Relaxed structures: P-1 Bi4O7(010) on Pmn21 AgCd2GaS4(010)

1 cell of Bi4O7(010) on 1 of AgCd2GaS4(010), with [100] along [001]; the film is strained by +4.4% and −1.8% in the plane and −0.8% along its normal. The learned potential PET-MAD placed the film on the substrate, for up to three pairs of terminations. DFT then relaxed up to 6 Å on each side of the interface, with the rest of the substrate held and the rest of the film rigid, and the same atoms of each slab alone.

The interface (8 Ag, 32 Bi, 16 Cd, 8 Ga, 56 O and 32 S atoms), relaxed in r2SCAN+rVV10:
152
Lattice="6.6091 0 0 0 8.1352 0 0 0 67.2" pbc="T T F"
S 6.037 2.192 7.458
S 6.035 5.959 7.469
Cd 3.757 2.042 8.233
Cd 3.752 6.091 8.241
Ga 0.026 4.073 8.537
S 2.34 4.066 8.511
Ag 6.53 0.011 8.663
S 2.523 0.002 8.972
S 5.902 4.068 10.76
Ag 3.346 4.065 10.872
Ga 3.315 0 11.11
S 5.591 0 11.092
S 2.567 1.896 12.09
Cd 0.03 2.056 12.097
Cd 0.03 6.079 12.097
S 2.567 6.239 12.09
Cd 3.335 2.011 14.512
S 5.872 2.171 14.52
S 5.872 5.964 14.52
Cd 3.335 6.124 14.512
Ga 0.011 4.068 15.542
S 2.287 4.068 15.53
Ag 0.008 0 15.644
S 2.542 0 15.828
S 5.847 4.068 17.684
Ag 3.312 4.068 17.869
Ga 3.316 0 17.97
S 5.591 0 17.982
S 2.567 1.896 18.992
Cd 0.03 2.056 19
Cd 0.03 6.079 19
S 2.567 6.239 18.992
Cd 3.335 2.011 21.415
S 5.872 2.171 21.423
S 5.872 5.964 21.423
Cd 3.335 6.124 21.415
Ga 0.011 4.068 22.445
S 2.287 4.068 22.432
Ag 0.008 0 22.546
S 2.542 0 22.73
S 5.847 4.068 24.587
Ag 3.312 4.068 24.771
Ga 3.316 0 24.872
S 5.591 0 24.885
S 2.567 1.896 25.894
Cd 0.03 2.056 25.902
Cd 0.03 6.079 25.902
S 2.567 6.239 25.894
Cd 3.309 2.036 28.313
S 5.85 2.134 28.316
Cd 3.372 6.056 28.295
S 5.906 5.971 28.358
Ga 6.574 4.008 29.37
S 2.261 4.061 29.362
S 2.573 8.102 29.528
Ag 0.018 0.05 29.592
S 5.858 4.052 31.521
Ga 3.36 0.093 31.662
Ag 3.302 4.119 31.73
Cd 0.309 6.243 31.804
S 5.621 0.241 31.979
S 2.453 1.868 32.698
S 2.571 6.38 32.769
Bi 5.175 2.345 34.151
Cd 1.731 0.332 34.592
Bi 4.99 6.497 34.726
O 0.299 1.96 35.23
O 0.391 6.772 35.202
O 4.338 0.59 35.323
O 4.646 4.189 35.366
O 4.646 6.472 36.895
O 2.189 8.132 36.923
O 2.175 4.765 37.119
Bi 0.936 2.4 37.313
Bi 4.158 4.386 37.426
Bi 0.813 6.486 37.39
Bi 4.172 0.392 37.471
O 6.137 4.013 37.85
O 6.167 0.673 37.906
O 3.588 2.381 37.888
O 4.009 4.879 39.456
O 3.903 8.12 39.489
O 1.141 2.133 39.624
O 1.191 6.771 39.799
Bi 6.555 4.469 40.518
Bi 3.053 2.381 40.566
Bi 0.066 0.422 40.663
Bi 3.171 6.467 40.714
O 1.941 4.188 41.416
O 1.996 0.677 41.621
O 5.741 6.106 41.748
O 5.822 2.838 41.763
O 6.182 0.444 43.258
O 3.578 2.18 43.35
O 3.594 6.904 43.541
Bi 5.604 2.466 43.82
Bi 2.448 4.42 43.779
Bi 5.604 6.537 43.819
Bi 2.154 0.521 43.858
O 1 6.158 44.104
O 1.023 2.751 44.283
O 5.029 4.491 44.374
O 5.391 2.1 45.88
O 5.468 6.972 45.888
O 2.602 4.27 46.016
O 2.656 0.749 46.217
Bi 1.427 6.605 46.922
Bi 4.534 4.517 46.969
Bi 4.652 0.468 47.117
Bi 1.547 2.558 47.066
O 3.422 6.324 47.819
O 3.477 2.813 48.025
O 0.614 0.107 48.151
O 0.694 4.974 48.166
O 1.054 2.58 49.662
O 5.06 4.316 49.754
O 5.076 0.905 49.944
Bi 0.476 0.538 50.222
Bi 0.476 4.602 50.223
Bi 3.929 6.556 50.183
Bi 3.635 2.657 50.262
O 2.481 0.159 50.507
O 2.504 4.887 50.687
O 6.51 6.628 50.778
O 0.34 0.973 52.292
O 0.264 4.237 52.283
O 4.084 6.406 52.419
O 4.138 2.885 52.62
Bi 2.909 0.606 53.325
Bi 6.016 6.653 53.373
Bi 6.133 2.604 53.521
Bi 3.028 4.694 53.469
O 4.903 0.325 54.223
O 2.036 2.205 54.545
O 4.928 4.942 54.452
O 2.077 7.09 54.496
O 2.464 4.693 56.124
O 6.497 6.434 56.216
O 6.522 3.032 56.27
Bi 1.9 6.686 56.526
Bi 1.905 2.694 56.562
Bi 5.234 0.565 56.744
Bi 5.077 4.72 56.819
O 3.888 2.346 56.868
O 3.87 7.01 56.987
O 1.485 0.615 57.163
O 1.591 2.897 58.707
O 1.571 6.443 58.669
O 5.783 0.566 58.908
O 5.713 4.698 58.979
Bi 1.135 0.587 59.275
Bi 0.929 4.68 59.726

The strained slab of P-1 Bi4O7(010) alone (32 Bi and 56 O atoms), relaxed in r2SCAN+rVV10:
88
Lattice="6.6091 0 0 0 8.1352 0 0 0 40.32" pbc="T T F"
Bi 5.128 2.386 7.449
Bi 4.931 6.49 7.921
O 0.33 2.369 8.228
O 0.285 6.513 8.272
O 4.511 0.634 8.528
O 4.482 4.154 8.478
O 4.586 6.451 10.026
O 2.207 0.025 10.17
O 2.182 4.731 10.295
Bi 0.968 2.338 10.377
Bi 0.847 6.492 10.44
Bi 4.155 4.365 10.614
Bi 4.16 0.384 10.658
O 6.137 3.996 10.917
O 6.163 0.649 10.993
O 3.579 2.373 11.049
O 4.033 4.87 12.623
O 1.141 2.119 12.726
O 3.973 8.108 12.679
O 1.176 6.752 12.931
Bi 3.04 2.371 13.706
Bi 6.542 4.459 13.658
Bi 0.052 0.412 13.803
Bi 3.157 6.457 13.854
O 1.927 4.178 14.556
O 1.982 0.667 14.761
O 5.809 2.828 14.903
O 5.728 6.096 14.888
O 6.169 0.434 16.398
O 3.565 2.17 16.49
O 3.581 6.894 16.681
Bi 2.434 4.41 16.919
Bi 2.141 0.511 16.998
Bi 5.591 2.456 16.96
Bi 5.59 6.527 16.959
O 0.987 6.148 17.244
O 1.009 2.741 17.423
O 5.016 4.481 17.514
O 5.378 2.091 19.02
O 5.455 6.962 19.028
O 2.589 4.26 19.156
O 2.643 0.74 19.357
Bi 4.521 4.507 20.109
Bi 1.414 6.595 20.061
Bi 1.534 2.548 20.206
Bi 4.639 0.458 20.257
O 3.409 6.314 20.959
O 3.464 2.803 21.164
O 0.6 0.097 21.291
O 0.681 4.964 21.306
O 1.041 2.571 22.802
O 5.046 4.306 22.894
O 5.063 0.895 23.084
Bi 3.916 6.546 23.323
Bi 0.463 0.528 23.362
Bi 3.622 2.647 23.402
Bi 0.463 4.592 23.363
O 2.468 0.149 23.647
O 2.491 4.877 23.827
O 6.497 6.618 23.918
O 0.327 0.963 25.432
O 0.25 4.227 25.423
O 4.071 6.396 25.559
O 4.124 2.876 25.76
Bi 2.895 0.596 26.465
Bi 6.003 6.643 26.513
Bi 3.015 4.684 26.61
Bi 6.12 2.594 26.661
O 4.89 0.315 27.363
O 4.914 4.932 27.592
O 2.064 7.081 27.636
O 2.023 2.195 27.685
O 2.45 4.683 29.264
O 6.508 3.022 29.41
O 6.484 6.424 29.356
Bi 1.892 2.684 29.702
Bi 1.887 6.676 29.666
Bi 5.221 0.555 29.884
O 3.875 2.336 30.009
Bi 5.064 4.71 29.959
O 3.856 7.001 30.127
O 1.472 0.605 30.303
O 1.578 2.887 31.847
O 1.558 6.433 31.808
O 5.769 0.556 32.048
O 5.699 4.688 32.119
Bi 1.122 0.577 32.415
Bi 0.916 4.67 32.866

The interface (8 Ag, 32 Bi, 16 Cd, 8 Ga, 56 O and 32 S atoms), relaxed in r2SCAN+rVV10:
152
Lattice="6.6091 0 0 0 8.1352 0 0 0 67.2" pbc="T T F"
S 6.037 2.192 7.303
S 6.035 5.959 7.314
Cd 3.757 2.042 8.079
Cd 3.752 6.091 8.087
Ga 0.026 4.073 8.383
S 2.34 4.066 8.357
Ag 6.53 0.011 8.508
S 2.523 0.002 8.817
S 5.902 4.068 10.605
Ag 3.346 4.065 10.717
S 5.591 0 10.938
Ga 3.315 0 10.956
S 2.567 1.896 11.935
Cd 0.03 2.056 11.943
Cd 0.03 6.079 11.943
S 2.567 6.239 11.935
Cd 3.335 2.011 14.358
S 5.872 2.171 14.366
S 5.872 5.964 14.366
Cd 3.335 6.124 14.358
Ga 0.011 4.068 15.388
S 2.287 4.068 15.375
Ag 0.008 0 15.489
S 2.542 0 15.673
S 5.847 4.068 17.53
Ag 3.312 4.068 17.714
Ga 3.316 0 17.816
S 5.591 0 17.828
S 2.567 1.896 18.837
Cd 0.03 2.056 18.845
Cd 0.03 6.079 18.845
S 2.567 6.239 18.837
Cd 3.335 2.011 21.26
S 5.872 2.171 21.268
S 5.872 5.964 21.268
Cd 3.335 6.124 21.26
Ga 0.011 4.068 22.29
S 2.287 4.068 22.278
Ag 0.008 0 22.392
S 2.542 0 22.576
S 5.847 4.068 24.432
Ag 3.312 4.068 24.616
Ga 3.316 0 24.718
S 5.591 0 24.73
S 2.567 1.896 25.74
Cd 0.03 2.056 25.747
Cd 0.03 6.079 25.747
S 2.567 6.239 25.74
Cd 3.307 6.008 28.139
S 5.833 5.961 28.128
Cd 3.319 1.972 28.194
S 5.876 2.15 28.221
S 2.268 4.023 29.219
Ga 6.582 4.131 29.24
S 2.508 8.022 29.405
Ag 6.541 8.006 29.404
Cd 0.049 1.854 31.381
S 5.921 4.198 31.387
Ga 3.279 8.009 31.55
Ag 3.383 4.227 31.617
S 5.542 7.861 31.89
S 2.485 1.884 32.269
S 2.683 6.31 32.932
Bi 0.867 2.849 34.428
Bi 4.318 0.482 34.702
Cd 1.03 6.668 34.686
O 5.579 2.155 35.145
O 5.686 7.147 35.371
O 1.834 1.309 35.529
O 1.497 4.525 35.606
O 3.924 0.379 36.992
O 1.416 6.918 37.059
O 3.998 5.161 37.406
Bi 5.106 2.881 37.52
Bi 1.922 0.816 37.586
Bi 1.974 4.879 37.61
Bi 5.452 6.906 37.558
O 6.527 1.113 38.022
O 6.58 4.471 38.015
O 2.557 2.825 38.108
O 2.204 0.446 39.616
O 4.953 2.618 39.712
O 2.064 5.328 39.654
O 4.92 7.264 39.947
Bi 3.047 2.862 40.703
Bi 6.154 4.95 40.655
Bi 6.035 0.903 40.8
Bi 2.93 6.948 40.851
O 4.16 4.669 41.553
O 4.104 1.158 41.758
O 0.278 3.319 41.9
O 0.359 6.587 41.885
O 6.527 0.925 43.395
O 2.522 2.661 43.487
O 2.506 7.385 43.678
Bi 3.652 4.901 43.916
Bi 3.946 1.002 43.995
Bi 0.496 2.947 43.957
Bi 0.497 7.018 43.956
O 5.101 6.639 44.241
O 5.078 3.232 44.42
O 1.071 4.972 44.511
O 0.709 2.582 46.017
O 0.632 7.453 46.026
O 3.498 4.751 46.153
O 3.444 1.23 46.354
Bi 1.566 4.998 47.106
Bi 4.673 7.086 47.059
Bi 4.553 3.039 47.203
Bi 1.448 0.949 47.254
O 2.678 6.805 47.956
O 2.623 3.294 48.161
O 5.487 0.588 48.288
O 5.406 5.455 48.303
O 5.046 3.062 49.799
O 1.041 4.797 49.891
O 1.024 1.386 50.082
Bi 2.171 7.037 50.32
Bi 5.625 1.019 50.359
Bi 2.465 3.138 50.399
Bi 5.624 5.083 50.36
O 3.619 0.64 50.644
O 3.596 5.368 50.824
O 6.199 7.109 50.915
O 5.76 1.454 52.429
O 5.837 4.718 52.42
O 2.017 6.887 52.556
O 1.963 3.366 52.757
Bi 3.192 1.087 53.462
Bi 0.085 7.134 53.51
Bi 3.072 5.175 53.607
Bi 6.576 3.085 53.658
O 1.197 0.806 54.36
O 1.159 5.383 54.603
O 3.919 7.531 54.649
O 4.02 2.762 54.658
O 3.616 5.207 56.18
O 6.213 3.478 56.341
O 6.249 6.932 56.345
Bi 4.186 3.152 56.727
Bi 4.248 7.215 56.682
Bi 1.105 5.074 56.786
Bi 0.586 1.142 56.868
O 2.169 2.929 56.994
O 4.782 1.116 57.055
O 2.245 7.546 57.323
O 4.645 3.648 58.724
O 4.272 6.727 58.78
O 0.62 0.84 59.01
O 0.6 5.754 59.216
Bi 1.904 7.48 59.469
Bi 5.267 5.245 59.84

The strained slab of P-1 Bi4O7(010) alone (32 Bi and 56 O atoms), relaxed in r2SCAN+rVV10:
88
Lattice="6.6091 0 0 0 8.1352 0 0 0 38.4" pbc="T T F"
Bi 0.868 2.699 6.503
Bi 4.235 0.497 6.896
O 5.536 2.201 7.122
O 5.523 7.141 7.363
O 1.838 1.234 7.583
O 1.44 4.272 7.657
O 3.88 0.423 9.03
O 1.34 6.847 9.293
O 3.954 5.046 9.354
Bi 5.557 6.835 9.494
Bi 5.03 2.91 9.583
Bi 1.939 4.814 9.629
Bi 1.881 0.751 9.668
O 6.488 1.029 10.004
O 6.522 4.496 10.034
O 2.506 2.763 10.18
O 2.2 0.415 11.693
O 4.954 2.586 11.745
O 2.105 5.221 11.69
O 4.925 7.195 12.007
Bi 3.045 2.796 12.748
Bi 6.152 4.883 12.7
Bi 6.032 0.837 12.844
Bi 2.927 6.881 12.896
O 4.157 4.603 13.597
O 4.102 1.092 13.803
O 0.276 3.252 13.944
O 0.357 6.521 13.929
O 6.525 0.859 15.44
O 2.52 2.595 15.532
O 2.503 7.319 15.723
Bi 3.944 0.935 16.04
Bi 0.494 2.881 16.002
Bi 3.65 4.835 15.961
Bi 0.494 6.952 16
O 5.098 6.573 16.285
O 5.075 3.166 16.465
O 1.069 4.906 16.556
O 0.707 2.515 18.061
O 0.63 7.386 18.07
O 3.495 4.685 18.198
O 3.442 1.164 18.398
Bi 4.671 7.02 19.103
Bi 4.551 2.973 19.248
Bi 1.563 4.932 19.151
Bi 1.446 0.882 19.299
O 2.676 6.739 20.001
O 2.621 3.228 20.206
O 5.484 0.522 20.333
O 5.404 5.389 20.348
O 5.043 2.995 21.843
O 1.038 4.731 21.936
O 1.022 1.32 22.126
Bi 5.622 0.953 22.404
Bi 2.463 3.072 22.444
Bi 5.622 5.017 22.405
Bi 2.169 6.971 22.364
O 3.617 0.574 22.689
O 3.594 5.302 22.868
O 6.197 7.042 22.96
O 5.758 1.387 24.474
O 5.834 4.651 24.465
O 2.014 6.821 24.601
O 1.96 3.3 24.802
Bi 3.189 1.021 25.507
Bi 0.082 7.068 25.555
Bi 6.574 3.019 25.703
Bi 3.07 5.109 25.651
O 1.195 0.74 26.404
O 1.156 5.316 26.647
O 4.017 2.696 26.703
O 3.916 7.465 26.693
O 3.613 5.14 28.225
O 6.211 3.411 28.386
O 6.246 6.866 28.389
Bi 4.246 7.149 28.727
Bi 4.184 3.086 28.772
Bi 1.102 5.007 28.831
Bi 0.584 1.075 28.913
O 2.167 2.862 29.039
O 4.779 1.05 29.1
O 2.243 7.479 29.368
O 4.643 3.582 30.769
O 4.27 6.661 30.825
O 0.618 0.774 31.054
O 0.598 5.687 31.26
Bi 1.902 7.414 31.514
Bi 5.265 5.179 31.885
